Relaxed crystal structures

NaFe4Sb12 (Im-3), relaxed in r2SCAN:
{"group": "Im-3", "cell": {"a": 9.22}, "sites": [["Na", "2a", 0, 0, 0], ["Fe", "8c", 0.25, 0.25, 0.25], ["Sb", "24g", 0, 0.1587, 0.3376]]}

NaFe4Sb12 (Im-3), relaxed in PBE:
{"group": "Im-3", "cell": {"a": 9.211}, "sites": [["Na", "2a", 0, 0, 0], ["Fe", "8c", 0.25, 0.25, 0.25], ["Sb", "24g", 0, 0.1608, 0.3338]]}

MnFePt2Sb2 (P-4m2), relaxed in r2SCAN:
{"group": "P-4m2", "cell": {"a": 4.374, "c": 6.22}, "sites": [["Fe", "1a", 0, 0, 0], ["Mn", "1c", 0.5, 0.5, 0.5], ["Sb", "1d", 0, 0, 0.5], ["Sb", "1b", 0.5, 0.5, 0], ["Pt", "2g", 0, 0.5, 0.2414]]}

FeRhSb (F-43m), relaxed in r2SCAN:
{"group": "F-43m", "cell": {"a": 6.044}, "sites": [["Fe", "4a", 0, 0, 0], ["Sb", "4b", 0.5, 0.5, 0.5], ["Rh", "4c", 0.25, 0.25, 0.25]]}

MgFeNi2Sb2 (I-42d), relaxed in r2SCAN:
{"group": "I-42d", "cell": {"a": 5.916, "c": 11.892}, "sites": [["Fe", "4a", 0, 0, 0], ["Mg", "4b", 0, 0, 0.5], ["Sb", "8c", 0, 0, 0.253], ["Ni", "8d", 0.2289, 0.25, 0.125]]}

Mn2FeCo3Sb3 (Imm2), relaxed in r2SCAN:
{"group": "Imm2", "cell": {"a": 4.101, "b": 12.29, "c": 5.795}, "sites": [["Fe", "2a", 0, 0, 0], ["Mn", "4d", 0, 0.3345, -0.0012], ["Sb", "2a", 0, 0, 0.5047], ["Sb", "4d", 0, 0.3303, 0.4971], ["Co", "4d", 0, 0.1619, 0.2433], ["Co", "2b", 0, 0.5, 0.2618]]}

LiFeNi2Sb2 (I-42d), relaxed in r2SCAN:
{"group": "I-42d", "cell": {"a": 5.807, "c": 11.704}, "sites": [["Fe", "4a", 0, 0, 0], ["Li", "4b", 0, 0, 0.5], ["Sb", "8c", 0, 0, 0.2589], ["Ni", "8d", 0.2248, 0.25, 0.125]]}

MnFe2Ni4Sb4 (P-42m), relaxed in r2SCAN:
{"group": "P-42m", "cell": {"a": 5.807, "c": 5.803}, "sites": [["Mn", "1d", 0.5, 0.5, 0], ["Fe", "2f", 0.5, 0, 0.5], ["Sb", "1b", 0.5, 0.5, 0.5], ["Sb", "1c", 0, 0, 0.5], ["Sb", "2e", 0.5, 0, 0], ["Ni", "4n", 0.2529, 0.2529, 0.2615]]}

MnFeNi2Sb2 (P-4m2), relaxed in r2SCAN:
{"group": "P-4m2", "cell": {"a": 4.153, "c": 5.893}, "sites": [["Fe", "1a", 0, 0, 0], ["Mn", "1c", 0.5, 0.5, 0.5], ["Sb", "1d", 0, 0, 0.5], ["Sb", "1b", 0.5, 0.5, 0], ["Ni", "2g", 0, 0.5, 0.2403]]}

Mn2FePd3Sb3 (Imm2), relaxed in r2SCAN:
{"group": "Imm2", "cell": {"a": 4.393, "b": 13.098, "c": 6.175}, "sites": [["Fe", "2a", 0, 0, 0], ["Mn", "4d", 0, 0.3342, 0.0015], ["Sb", "2a", 0, 0, 0.5112], ["Sb", "4d", 0, 0.3289, 0.5004], ["Pd", "4d", 0, 0.1606, 0.2447], ["Pd", "2b", 0, 0.5, 0.269]]}
